Relaxed structures: Cs2SnCl2At2

In Cs2SnCl2At2, every Sn atom was replaced by Ge or Pb. Each began in the structure of Cs2SnCl2At2, and the atoms and the lattice relaxed within its symmetry.

Cs2SnCl2At2 (I4/mmm), relaxed in r2SCAN (VASP):
{"group": "I4/mmm", "cell": {"a": 5.645, "c": 19.402}, "sites": [["At", "4e", 0, 0, 0.1677], ["Cl", "4c", 0, 0.5, 0], ["Cs", "4e", 0, 0, 0.374], ["Sn", "2a", 0, 0, 0]]}

Cs2GeCl2At2 (I4/mmm), relaxed in PBEsol (VASP):
{"group": "I4/mmm", "cell": {"a": 5.371, "c": 18.684}, "sites": [["At", "4e", 0, 0, 0.1639], ["Cl", "4c", 0, 0.5, 0], ["Cs", "4e", 0, 0, 0.3742], ["Ge", "2a", 0, 0, 0]]}

Cs2GeCl2At2 (I4/mmm), relaxed in SCAN (VASP):
{"group": "I4/mmm", "cell": {"a": 5.447, "c": 18.887}, "sites": [["At", "4e", 0, 0, 0.1629], ["Cl", "4c", 0, 0.5, 0], ["Cs", "4e", 0, 0, 0.3749], ["Ge", "2a", 0, 0, 0]]}

Cs2GeCl2At2 (I4/mmm), relaxed in HSE06 (VASP):
{"group": "I4/mmm", "cell": {"a": 5.482, "c": 19.225}, "sites": [["At", "4e", 0, 0, 0.1607], ["Cl", "4c", 0, 0.5, 0], ["Cs", "4e", 0, 0, 0.3744], ["Ge", "2a", 0, 0, 0]]}

Cs2PbCl2At2 (I4/mmm), relaxed in PBEsol (VASP):
{"group": "I4/mmm", "cell": {"a": 5.647, "c": 19.138}, "sites": [["At", "4e", 0, 0, 0.1699], ["Cl", "4c", 0, 0.5, 0], ["Cs", "4e", 0, 0, 0.3736], ["Pb", "2a", 0, 0, 0]]}

Cs2PbCl2At2 (I4/mmm), relaxed in SCAN (VASP):
{"group": "I4/mmm", "cell": {"a": 5.692, "c": 19.323}, "sites": [["At", "4e", 0, 0, 0.1689], ["Cl", "4c", 0, 0.5, 0], ["Cs", "4e", 0, 0, 0.3744], ["Pb", "2a", 0, 0, 0]]}

Cs2GeCl2At2 (I4/mmm), held on the lattice of Cs2SnCl2At2, relaxed in r2SCAN (VASP):
{"group": "I4/mmm", "cell": {"a": 5.645, "c": 19.408}, "sites": [["At", "4e", 0, 0, 0.1588], ["Cl", "4c", 0, 0.5, 0], ["Cs", "4e", 0, 0, 0.3779], ["Ge", "2a", 0, 0, 0]]}

Cs2GeCl2At2 (I4/mmm), held on the lattice of Cs2SnCl2At2, relaxed in PBEsol (VASP):
{"group": "I4/mmm", "cell": {"a": 5.565, "c": 19.059}, "sites": [["At", "4e", 0, 0, 0.1598], ["Cl", "4c", 0, 0.5, 0], ["Cs", "4e", 0, 0, 0.3771], ["Ge", "2a", 0, 0, 0]]}

Cs2GeCl2At2 (I4/mmm), held on the lattice of Cs2SnCl2At2, relaxed in SCAN (VASP):
{"group": "I4/mmm", "cell": {"a": 5.625, "c": 19.271}, "sites": [["At", "4e", 0, 0, 0.1588], ["Cl", "4c", 0, 0.5, 0], ["Cs", "4e", 0, 0, 0.3783], ["Ge", "2a", 0, 0, 0]]}

Cs2GeCl2At2 (I4/mmm), held on the lattice of Cs2SnCl2At2, relaxed in HSE06 (VASP):
{"group": "I4/mmm", "cell": {"a": 5.677, "c": 19.602}, "sites": [["At", "4e", 0, 0, 0.1565], ["Cl", "4c", 0, 0.5, 0], ["Cs", "4e", 0, 0, 0.3776], ["Ge", "2a", 0, 0, 0]]}
